Relaxed structures from a DFT study of these cases:
- tricarbonyl(2,3-dimethylbutadiene)ruthenium adsorbed on a full inhibitor layer of butanethiol (bound by BuSH → C4H9S* + ½ H2; 5.7 per nm²) on bare Ru(0001)
- the reaction Ru(dmbd)(CO)3 → Ru(dmbd)(CO)2* + CO* (Ru(dmbd)(CO)3 = tricarbonyl(2,3-dimethylbutadiene)ruthenium) at a full inhibitor layer of butanethiol (bound by BuSH → C4H9S* + ½ H2; 5.7 per nm²) on bare Ru(0001)
- the reaction [C4H9S]* + Ru(dmbd)(CO)3 → [C4H9S]Ru(dmbd)(CO)2* + CO (Ru(dmbd)(CO)3 = tricarbonyl(2,3-dimethylbutadiene)ruthenium) at a full inhibitor layer of butanethiol (bound by BuSH → C4H9S* + ½ H2; 5.7 per nm²) on bare Ru(0001)
- the reaction Ru(dmbd)(CO)3 → C9H9O3Ru* + H* (by C-H scission; Ru(dmbd)(CO)3 = tricarbonyl(2,3-dimethylbutadiene)ruthenium) at a full inhibitor layer of butanethiol (bound by BuSH → C4H9S* + ½ H2; 5.7 per nm²) on bare Ru(0001)
- tricarbonyl(2,3-dimethylbutadiene)ruthenium adsorbed on a full inhibitor layer of butanethiol (bound by BuSH → C4H9S* + ½ H2; 5.7 per nm²), less one molecule per cell, on bare Ru(0001)
- the reaction Ru(dmbd)(CO)3 → C9H9O3Ru* + H* (by C-H scission; Ru(dmbd)(CO)3 = tricarbonyl(2,3-dimethylbutadiene)ruthenium) at a full inhibitor layer of butanethiol (bound by BuSH → C4H9S* + ½ H2; 5.7 per nm²), less one molecule per cell, on bare Ru(0001)
- the reaction Ru(dmbd)(CO)3 → Ru(dmbd)(CO)2* + CO* (Ru(dmbd)(CO)3 = tricarbonyl(2,3-dimethylbutadiene)ruthenium) at a full inhibitor layer of butanethiol (bound by BuSH → C4H9S* + ½ H2; 5.7 per nm²), less one molecule per cell, on bare Ru(0001)
- the reaction [C4H9S]* + Ru(dmbd)(CO)3 → [C4H9S]Ru(dmbd)(CO)2* + CO (Ru(dmbd)(CO)3 = tricarbonyl(2,3-dimethylbutadiene)ruthenium) at a full inhibitor layer of butanethiol (bound by BuSH → C4H9S* + ½ H2; 5.7 per nm²), less one molecule per cell, on bare Ru(0001)

They can include metastable forms and reference structures, such as a clean host or a free molecule. Learned potentials proposed many of the starting structures, and made any amorphous part.

A slab (C45H91O3Ru101S9), relaxed in r2SCAN+rVV10 with the first 50 atoms held:
249
Lattice="13.485 0 0 -6.7425 11.6784 0 0 0 32.5" pbc="T T F"
Ru 0 1.557 6
Ru 2.697 1.557 6
Ru 5.394 1.557 6
Ru 8.091 1.557 6
Ru 10.788 1.557 6
Ru -1.349 3.893 6
Ru 1.348 3.893 6
Ru 4.045 3.893 6
Ru 6.742 3.893 6
Ru 9.439 3.893 6
Ru -2.697 6.229 6
Ru 0 6.229 6
Ru 2.697 6.229 6
Ru 5.394 6.229 6
Ru 8.091 6.229 6
Ru -4.046 8.564 6
Ru -1.349 8.564 6
Ru 1.348 8.564 6
Ru 4.045 8.564 6
Ru 6.742 8.564 6
Ru -5.394 10.9 6
Ru -2.697 10.9 6
Ru 0 10.9 6
Ru 2.697 10.9 6
Ru 5.394 10.9 6
Ru 1.348 0.779 8.126
Ru 4.045 0.779 8.126
Ru 6.742 0.779 8.126
Ru 9.439 0.779 8.126
Ru 12.136 0.779 8.126
Ru 0 3.114 8.126
Ru 2.697 3.114 8.126
Ru 5.394 3.114 8.126
Ru 8.091 3.114 8.126
Ru 10.788 3.114 8.126
Ru -1.349 5.45 8.126
Ru 1.348 5.45 8.126
Ru 4.045 5.45 8.126
Ru 6.742 5.45 8.126
Ru 9.439 5.45 8.126
Ru -2.697 7.786 8.126
Ru 0 7.786 8.126
Ru 2.697 7.786 8.126
Ru 5.394 7.786 8.126
Ru 8.091 7.786 8.126
Ru -4.046 10.121 8.126
Ru -1.349 10.121 8.126
Ru 1.348 10.121 8.126
Ru 4.045 10.121 8.126
Ru 6.742 10.121 8.126
Ru 5.388 1.556 10.237
Ru 8.088 1.552 10.239
Ru 10.784 1.559 10.238
Ru -1.357 3.895 10.246
Ru 6.735 3.899 10.244
Ru -2.701 6.235 10.23
Ru -0.008 6.223 10.232
Ru 8.09 6.23 10.241
Ru -4.051 8.569 10.239
Ru -1.347 8.558 10.242
Ru 1.355 8.555 10.247
Ru 4.052 8.565 10.235
Ru -2.707 10.902 10.239
Ru 0.003 10.904 10.244
Ru 2.702 10.9 10.231
Ru 0.009 1.554 10.259
Ru 2.69 1.568 10.252
Ru 1.357 3.883 10.25
Ru 4.041 3.893 10.256
Ru 9.446 3.895 10.25
Ru 2.697 6.23 10.257
Ru 5.399 6.24 10.252
Ru 6.736 8.571 10.267
Ru -5.392 10.903 10.265
Ru 5.398 10.9 10.257
Ru 1.35 0.784 12.348
Ru 4.055 0.773 12.294
Ru 6.771 0.774 12.314
Ru 9.432 0.77 12.293
Ru 12.127 0.781 12.315
Ru -0.007 3.135 12.317
Ru 5.398 3.097 12.312
Ru 10.776 3.114 12.316
Ru 8.071 3.151 12.294
Ru -1.337 5.438 12.301
Ru 4.046 5.423 12.316
Ru 9.412 5.437 12.32
Ru 1.332 5.479 12.295
Ru 6.755 5.463 12.282
Ru -2.68 7.746 12.308
Ru 0.006 7.794 12.316
Ru 2.702 7.771 12.322
Ru 5.427 7.77 12.349
Ru 8.085 7.775 12.317
Ru -4.018 10.121 12.326
Ru -1.338 10.117 12.3
Ru 1.342 10.132 12.31
Ru 4.043 10.117 12.312
Ru 6.748 10.173 12.348
Ru 2.686 3.145 12.354
S -4.029 8.486 14.019
S 4.025 8.573 14.018
S 0.019 9.319 14.04
S 5.367 1.502 14.051
S 10.657 1.573 14.064
S -0.159 4.613 14.118
S 3.593 4.292 14.296
S 8.498 4.41 14.251
S -5.883 11.307 14.321
H 6.22 4.672 15.103
H 7.101 6.211 15.134
H 2.062 5.984 15.217
H -0.137 1.589 15.338
H -2.216 4.301 15.296
C 7.178 5.141 15.347
H 8.668 1.409 15.376
H 3.494 1.666 15.485
C -0.088 0.539 15.636
C 9.719 1.274 15.642
C -1.204 4.523 15.636
C 2.833 5.326 15.625
H 12.38 0.142 15.658
C 4.494 1.262 15.661
H 4.407 0.177 15.777
H 9.896 0.214 15.846
H -1.569 6.617 15.849
C -4.498 8.22 15.779
H 7.913 8.419 15.805
C 3.831 8.836 15.834
C 0.182 9.153 15.86
H 3.255 9.76 15.925
H 3.681 5.939 15.954
H 9.159 7.154 15.956
H 1.012 8.462 16.024
H 5.794 9.66 16.004
H -0.318 11.213 16.048
H -0.825 3.674 16.213
H 3.226 8.006 16.202
H -0.739 8.669 16.191
H 1.375 10.882 16.288
C -1.129 5.804 16.438
H 5.682 7.966 16.44
H 1.357 4.037 16.509
C 5.172 8.931 16.533
H -3.905 10.145 16.5
C 0.373 10.508 16.514
H 9.9 3.186 16.577
H -0.078 6.069 16.6
H 5.172 3.013 16.686
H -2.684 8.899 16.716
C 5.181 1.927 16.834
C 10.136 2.143 16.804
C 2.33 4.468 16.772
C 7.589 4.867 16.785
C -3.76 9.094 16.77
H 1.642 0.733 16.896
H 6.235 1.628 16.879
H 11.218 2.086 16.944
H 3.007 3.619 16.915
H 8.628 5.188 16.933
C 0.618 0.348 16.969
H 7.579 3.786 16.962
H -6.031 10.954 17.179
H -2.918 5.669 17.634
H 6.743 6.644 17.633
H 5.665 5.26 17.667
C 6.71 5.564 17.813
C -1.833 5.665 17.788
H -0.158 2.104 17.942
H 1.672 6.17 17.924
H 3.412 1.771 18.046
H 8.35 1.798 17.954
C 5.023 9.319 18.005
C 0.144 10.482 18.023
C -0.104 1.025 18.132
C 4.483 1.558 18.14
C 9.436 1.729 18.095
C 2.24 5.245 18.082
H 4.443 10.248 18.068
H 12.346 0.669 18.172
H -1.599 4.685 18.22
C -4.275 8.837 18.185
H 8.123 8.975 18.193
H -0.875 10.133 18.216
H 4.562 0.477 18.287
H 9.65 0.675 18.307
H -1.592 7.748 18.345
H 3.25 5.561 18.369
H -4.11 7.786 18.449
H 3.396 7.943 18.448
H 1.111 8.58 18.435
H 6.009 9.555 18.42
H 0.194 11.507 18.405
H 2.157 9.986 18.644
C -1.439 6.756 18.774
C 1.138 9.616 18.78
H 4.992 7.345 18.896
C 4.365 8.237 18.852
H 0.589 4.152 18.97
H -0.382 6.673 19.04
H -3.81 10.794 18.977
H 9.645 3.643 19.084
H 4.92 3.369 19.246
C 1.615 4.441 19.213
C 7.154 5.279 19.24
C -3.643 9.745 19.229
C 9.859 2.59 19.277
H -2.564 9.587 19.293
C 5.044 2.288 19.35
H 2.18 3.523 19.395
H 7.205 4.205 19.428
H 8.147 5.698 19.426
C 0.563 0.775 19.477
H 1.602 1.114 19.473
H 6.113 2.089 19.467
H 10.933 2.496 19.458
H -2.022 6.7 19.697
H -6.174 11.387 19.72
H 4.201 8.58 19.876
H 0.926 9.61 19.851
H 6.473 5.719 19.972
H 1.589 5.006 20.147
H 9.342 2.301 20.194
H -4.06 9.567 20.221
H 0.045 1.299 20.284
H 4.545 1.98 20.272
O 4.169 11.495 20.517
O 7.311 8.218 20.707
C 4.698 10.839 21.295
C 6.632 8.826 21.404
H 3.931 6.692 21.627
H 2.438 8.172 21.587
H 1.923 9.734 22.234
H 5.426 6.15 22.399
C 2.303 8.748 22.502
C 4.438 6.572 22.584
Ru 5.483 9.725 22.628
H 1.53 8.251 23.098
H 3.876 5.839 23.171
C 3.556 8.873 23.314
C 6.745 10.984 23.326
C 4.552 7.853 23.357
O 0.752 0.052 23.764
H 3.159 10.902 23.902
H 6.54 7.437 24.062
C 5.721 8.141 24.144
C 3.841 10.072 24.055
H 5.619 8.589 25.125
H 4.244 10.012 25.058

A slab (C45H91O3Ru101S9), relaxed in r2SCAN+rVV10 with the first 50 atoms held:
249
Lattice="13.485 0 0 -6.7425 11.6784 0 0 0 32.5" pbc="T T F"
Ru 0 1.557 6
Ru 2.697 1.557 6
Ru 5.394 1.557 6
Ru 8.091 1.557 6
Ru 10.788 1.557 6
Ru -1.349 3.893 6
Ru 1.348 3.893 6
Ru 4.045 3.893 6
Ru 6.742 3.893 6
Ru 9.439 3.893 6
Ru -2.697 6.229 6
Ru 0 6.229 6
Ru 2.697 6.229 6
Ru 5.394 6.229 6
Ru 8.091 6.229 6
Ru -4.046 8.564 6
Ru -1.349 8.564 6
Ru 1.348 8.564 6
Ru 4.045 8.564 6
Ru 6.742 8.564 6
Ru -5.394 10.9 6
Ru -2.697 10.9 6
Ru 0 10.9 6
Ru 2.697 10.9 6
Ru 5.394 10.9 6
Ru 1.348 0.779 8.126
Ru 4.045 0.779 8.126
Ru 6.742 0.779 8.126
Ru 9.439 0.779 8.126
Ru 12.136 0.779 8.126
Ru 0 3.114 8.126
Ru 2.697 3.114 8.126
Ru 5.394 3.114 8.126
Ru 8.091 3.114 8.126
Ru 10.788 3.114 8.126
Ru -1.349 5.45 8.126
Ru 1.348 5.45 8.126
Ru 4.045 5.45 8.126
Ru 6.742 5.45 8.126
Ru 9.439 5.45 8.126
Ru -2.697 7.786 8.126
Ru 0 7.786 8.126
Ru 2.697 7.786 8.126
Ru 5.394 7.786 8.126
Ru 8.091 7.786 8.126
Ru -4.046 10.121 8.126
Ru -1.349 10.121 8.126
Ru 1.348 10.121 8.126
Ru 4.045 10.121 8.126
Ru 6.742 10.121 8.126
Ru 5.388 1.556 10.238
Ru 8.087 1.551 10.24
Ru 10.783 1.559 10.238
Ru -1.358 3.895 10.247
Ru 6.734 3.9 10.245
Ru -2.701 6.235 10.231
Ru -0.008 6.223 10.232
Ru 8.09 6.23 10.242
Ru -4.051 8.57 10.24
Ru -1.347 8.557 10.243
Ru 1.354 8.555 10.247
Ru 4.052 8.564 10.234
Ru -2.708 10.902 10.239
Ru 0.004 10.905 10.245
Ru 2.702 10.901 10.231
Ru 0.011 1.554 10.259
Ru 2.69 1.568 10.253
Ru 1.358 3.883 10.251
Ru 4.04 3.892 10.256
Ru 9.445 3.895 10.25
Ru 2.698 6.23 10.258
Ru 5.4 6.24 10.253
Ru 6.736 8.571 10.269
Ru -5.391 10.904 10.267
Ru 5.399 10.9 10.257
Ru 1.351 0.784 12.348
Ru 4.055 0.774 12.295
Ru 6.77 0.774 12.317
Ru 9.433 0.77 12.296
Ru 12.128 0.781 12.314
Ru -0.006 3.136 12.318
Ru 5.398 3.096 12.313
Ru 10.776 3.115 12.316
Ru 8.072 3.151 12.295
Ru -1.336 5.438 12.301
Ru 4.046 5.423 12.317
Ru 9.412 5.435 12.321
Ru 1.332 5.478 12.296
Ru 6.753 5.465 12.282
Ru -2.68 7.747 12.309
Ru 0.007 7.792 12.316
Ru 2.702 7.771 12.321
Ru 8.086 7.775 12.319
Ru -4.018 10.119 12.328
Ru -1.338 10.117 12.3
Ru 1.342 10.131 12.311
Ru 4.044 10.118 12.311
Ru 2.687 3.146 12.355
Ru 5.428 7.77 12.35
Ru 6.749 10.174 12.35
S -4.029 8.486 14.022
S 4.022 8.575 14.014
S 0.017 9.317 14.036
S 5.362 1.502 14.054
S 10.665 1.572 14.063
S -0.157 4.616 14.117
S 3.593 4.295 14.299
S 8.519 4.394 14.255
S -5.874 11.309 14.323
H 6.246 4.653 15.117
H 7.117 6.199 15.119
H 2.067 5.991 15.225
H -0.106 1.598 15.347
H -2.21 4.312 15.306
C 7.203 5.132 15.347
H 8.689 1.4 15.392
H 3.499 1.675 15.501
C -0.072 0.546 15.639
C 9.743 1.268 15.65
C -1.195 4.532 15.641
C 2.836 5.328 15.631
H 12.391 0.162 15.653
C 4.503 1.278 15.675
H 4.424 0.195 15.809
H 9.927 0.208 15.849
C -4.504 8.232 15.783
H 7.909 8.446 15.806
C 3.825 8.837 15.827
H -1.548 6.629 15.852
C 0.179 9.174 15.857
H 3.235 9.752 15.918
H 3.686 5.937 15.962
H 9.138 7.164 15.963
H 1.001 8.477 16.033
H 5.772 9.699 15.997
H -0.292 11.245 16.004
H -0.816 3.683 16.218
H 3.235 7.998 16.196
H -0.747 8.704 16.196
H 1.393 10.891 16.263
C -1.112 5.813 16.442
H 5.695 7.999 16.412
H 1.353 4.046 16.513
C 5.167 8.952 16.519
H -3.891 10.149 16.507
C 0.384 10.537 16.489
H 9.916 3.175 16.596
H -0.06 6.073 16.604
H 5.185 3.049 16.66
H -2.682 8.89 16.718
C 5.197 1.966 16.831
C 10.165 2.134 16.813
C 2.329 4.469 16.776
C 7.629 4.885 16.786
C -3.756 9.096 16.775
H 1.646 0.725 16.92
H 6.252 1.67 16.871
H 11.249 2.086 16.94
H 3.001 3.615 16.913
H 8.677 5.188 16.907
C 0.622 0.337 16.976
H 7.601 3.809 16.993
H -6.027 10.94 17.17
H -2.902 5.695 17.639
H 6.826 6.703 17.582
H 5.733 5.335 17.699
C 6.785 5.632 17.806
C -1.817 5.68 17.793
H 1.687 6.171 17.938
H 8.395 1.765 17.978
H -0.167 2.075 17.973
C 5.018 9.314 17.997
C 0.147 10.539 17.995
C -0.115 0.992 18.142
C 9.483 1.703 18.109
H 3.442 1.832 18.069
C 2.247 5.24 18.091
H 4.439 10.242 18.081
H 12.334 0.635 18.159
C 4.516 1.628 18.154
H -1.593 4.698 18.224
C -4.265 8.843 18.193
H 8.133 8.987 18.209
H -0.879 10.208 18.19
H 4.603 0.552 18.332
H 9.705 0.648 18.309
H -1.552 7.762 18.349
H 3.26 5.545 18.379
H 3.382 7.941 18.414
H 6.004 9.537 18.418
H 0.211 11.569 18.361
H -4.103 7.791 18.457
H 1.067 8.625 18.464
H 2.153 10.01 18.611
C -1.414 6.767 18.779
H 4.978 7.315 18.826
C 4.358 8.214 18.818
C 1.126 9.673 18.77
H 0.587 4.152 18.969
H -3.771 10.797 18.974
H 9.696 3.609 19.115
H -0.359 6.671 19.05
H 4.962 3.475 19.198
C 1.613 4.436 19.218
C 7.262 5.401 19.233
C -3.622 9.747 19.234
C 5.09 2.397 19.334
C 9.91 2.553 19.297
H -2.547 9.57 19.304
H 6.161 2.204 19.442
H 2.174 3.515 19.402
H 8.281 5.776 19.364
C 0.53 0.713 19.492
H 1.565 1.064 19.518
H 10.985 2.457 19.475
H 7.265 4.338 19.483
H -2.002 6.72 19.699
H -6.199 11.318 19.703
H 0.926 9.714 19.842
H 4.209 8.525 19.853
H 6.631 5.92 19.956
H 9.395 2.254 20.212
H 1.584 5.001 20.153
H -4.05 9.582 20.223
H -0.011 1.207 20.303
H 4.605 2.117 20.272
O 3.841 11.311 20.823
O 7.214 8.44 20.859
H 3.93 6.312 21.039
H 2.282 7.668 21.05
C 6.379 8.771 21.573
C 4.276 10.544 21.557
H 5.346 5.732 21.928
C 4.31 6.055 22.028
C 1.968 7.979 22.047
H 1.45 8.934 21.963
H 3.736 5.196 22.391
H 1.241 7.245 22.411
Ru 4.978 9.248 22.775
C 4.201 7.18 23.014
C 3.101 8.084 23.022
H 6.137 6.837 23.887
H 2.394 9.911 23.908
C 5.946 10.421 23.937
C 5.232 7.426 23.987
C 3.15 9.139 23.999
O 6.507 11.097 24.671
H 4.965 7.652 25.012
H 3.431 8.917 25.021

A slab (C41H82O3Ru101S8), relaxed in r2SCAN+rVV10 with the first 50 atoms held:
235
Lattice="13.485 0 0 -6.7425 11.6784 0 0 0 32.5" pbc="T T F"
Ru 0 1.557 6
Ru 2.697 1.557 6
Ru 5.394 1.557 6
Ru 8.091 1.557 6
Ru 10.788 1.557 6
Ru -1.349 3.893 6
Ru 1.348 3.893 6
Ru 4.045 3.893 6
Ru 6.742 3.893 6
Ru 9.439 3.893 6
Ru -2.697 6.229 6
Ru 0 6.229 6
Ru 2.697 6.229 6
Ru 5.394 6.229 6
Ru 8.091 6.229 6
Ru -4.046 8.564 6
Ru -1.349 8.564 6
Ru 1.348 8.564 6
Ru 4.045 8.564 6
Ru 6.742 8.564 6
Ru -5.394 10.9 6
Ru -2.697 10.9 6
Ru 0 10.9 6
Ru 2.697 10.9 6
Ru 5.394 10.9 6
Ru 1.348 0.779 8.126
Ru 4.045 0.779 8.126
Ru 6.742 0.779 8.126
Ru 9.439 0.779 8.126
Ru 12.136 0.779 8.126
Ru 0 3.114 8.126
Ru 2.697 3.114 8.126
Ru 5.394 3.114 8.126
Ru 8.091 3.114 8.126
Ru 10.788 3.114 8.126
Ru -1.349 5.45 8.126
Ru 1.348 5.45 8.126
Ru 4.045 5.45 8.126
Ru 6.742 5.45 8.126
Ru 9.439 5.45 8.126
Ru -2.697 7.786 8.126
Ru 0 7.786 8.126
Ru 2.697 7.786 8.126
Ru 5.394 7.786 8.126
Ru 8.091 7.786 8.126
Ru -4.046 10.121 8.126
Ru -1.349 10.121 8.126
Ru 1.348 10.121 8.126
Ru 4.045 10.121 8.126
Ru 6.742 10.121 8.126
Ru 5.388 1.558 10.238
Ru 8.093 1.554 10.245
Ru 10.789 1.559 10.234
Ru -1.359 3.891 10.242
Ru 6.738 3.9 10.249
Ru -2.707 6.243 10.232
Ru -0.006 6.224 10.232
Ru -4.047 8.569 10.236
Ru 4.053 8.563 10.233
Ru -2.7 10.907 10.234
Ru 0.004 10.906 10.248
Ru 2.704 10.904 10.236
Ru 0.005 1.544 10.256
Ru 2.684 1.561 10.257
Ru 1.359 3.883 10.252
Ru 4.043 3.89 10.258
Ru 9.446 3.896 10.255
Ru 2.697 6.229 10.263
Ru 5.399 6.235 10.252
Ru 8.093 6.231 10.253
Ru -1.356 8.558 10.257
Ru 1.355 8.555 10.251
Ru 6.744 8.564 10.26
Ru -5.388 10.907 10.251
Ru 5.395 10.901 10.263
Ru 1.351 0.778 12.301
Ru 4.029 0.767 12.316
Ru 6.783 0.778 12.316
Ru 9.455 0.768 12.305
Ru 0.011 3.114 12.313
Ru 5.409 3.102 12.319
Ru 10.788 3.099 12.326
Ru 8.087 3.159 12.312
Ru -1.353 5.446 12.291
Ru 4.041 5.419 12.326
Ru 9.426 5.427 12.323
Ru 1.325 5.47 12.306
Ru 6.744 5.466 12.283
Ru -2.697 7.766 12.329
Ru 0.001 7.799 12.321
Ru 2.702 7.77 12.326
Ru 5.431 7.766 12.341
Ru 8.071 7.792 12.336
Ru -4.039 10.137 12.308
Ru -1.34 10.115 12.306
Ru 1.346 10.133 12.317
Ru 4.048 10.122 12.316
Ru 6.762 10.16 12.287
Ru 12.181 0.747 12.351
Ru 2.698 3.138 12.365
S 5.377 1.498 14.034
S 4.06 8.565 14.009
S 0.01 9.324 14.049
S 10.733 1.538 14.082
S -0.169 4.616 14.056
S -4.098 8.636 14.074
S 3.562 4.289 14.319
S 8.633 4.383 14.278
H 7.016 6.183 14.769
H -4.381 11.417 14.899
H -5.951 10.68 15.037
H 2.285 6.159 15.228
C 7.337 5.264 15.278
H 8.729 1.548 15.367
H -1.968 3.976 15.425
H 6.476 4.597 15.357
C 9.739 1.22 15.627
C 2.56 5.169 15.602
H 5.07 10.665 15.597
C -5.001 10.808 15.573
H 9.739 0.132 15.72
C 4.689 1.367 15.742
H 3.706 1.838 15.664
C -1.021 4.458 15.672
H 1.648 4.589 15.74
H -1.837 6.429 15.656
C -4.34 9.458 15.742
C 4.01 8.82 15.832
H 4.551 0.296 15.917
H 1.427 1.852 15.916
C 0.029 9.109 15.878
H -0.133 1.068 16.025
H 2.996 9.18 16.033
H 0.759 8.321 16.079
H -0.965 8.732 16.132
H -0.221 11.213 16.091
H 6.049 9.356 16.236
H -3.335 9.541 16.169
H -0.421 3.782 16.289
C -1.231 5.805 16.326
H 4.131 7.833 16.282
C 5.057 9.819 16.295
H -0.267 6.311 16.448
H -4.93 8.765 16.35
H 1.396 10.665 16.435
H 8.807 6.253 16.485
C 0.805 1.228 16.566
H 5.661 3.086 16.56
C 7.952 5.581 16.632
C 0.341 10.416 16.583
H 10.334 2.987 16.67
H 4.286 5.758 16.741
H 6.538 1.587 16.825
C 5.536 2.027 16.808
C 10.266 1.914 16.864
C 3.341 5.227 16.899
C -5.252 11.577 16.863
H 11.279 1.566 17.094
H 8.358 4.655 17.062
H 3.613 4.209 17.201
H 6.528 7.102 17.181
H 2.437 0.069 17.392
H 0.591 1.787 17.48
H -5.876 10.977 17.538
H -2.85 5.11 17.551
C 6.964 6.194 17.616
C -1.915 5.663 17.68
H -2.84 7.62 17.671
C 4.781 10.315 17.715
H 3.785 10.77 17.735
H 6.133 5.498 17.76
H 2.371 6.941 17.762
H 8.379 2.16 17.851
C 2.551 5.89 18.022
H 5.482 11.122 17.954
C 9.351 1.705 18.069
H 3.865 2.318 18.116
H 1.561 5.421 18.093
C 0.016 10.391 18.076
H 9.159 0.636 18.217
C 4.874 1.901 18.178
H -1.042 10.131 18.204
H -1.288 5.058 18.347
C -2.209 7.009 18.323
H 4.742 0.841 18.428
H -1.289 7.567 18.513
H 0.777 8.401 18.539
H 0.13 11.403 18.478
H 4.148 8.424 18.581
H 5.862 8.778 18.793
C 4.865 9.226 18.774
H 1.944 9.697 18.781
H 8.375 7.28 18.86
C 0.887 9.434 18.879
H 5.823 3.652 19.034
C 7.606 6.51 18.961
H -4.73 9.95 19.098
H 10.093 3.38 19.227
C 9.928 2.306 19.343
C 5.653 2.601 19.283
H 4.268 6.209 19.313
H -2.733 6.892 19.272
H 6.629 2.133 19.439
H 8.082 5.618 19.38
C 3.258 5.794 19.368
H -2.953 9.68 19.353
H 10.892 1.851 19.587
H 3.347 4.751 19.68
H 6.871 6.867 19.688
O 1.903 2.258 19.751
H 4.658 9.619 19.772
C -3.92 9.862 19.811
H 0.635 9.464 19.941
H 2.717 6.334 20.149
H 7.127 10.541 20.057
H 9.261 2.159 20.196
H 5.117 2.569 20.234
C 2.225 1.314 20.317
C -4.147 9.233 21.086
C 7.333 10.612 21.118
H -2.186 8.386 21.214
Ru -4.118 11.429 21.348
H -3.495 7.238 21.476
C -2.216 11.569 21.459
O -1.07 11.595 21.465
C -3.166 8.264 21.675
H 6.515 11.022 21.701
C -5.337 9.624 21.767
H -3.057 8.373 22.753
H 7.234 8.151 22.999
C 2.327 0.536 23.065
C 7.779 9.092 23.119
H 7.12 9.787 23.638
H -4.841 8.897 23.751
O 2.136 0.983 24.103
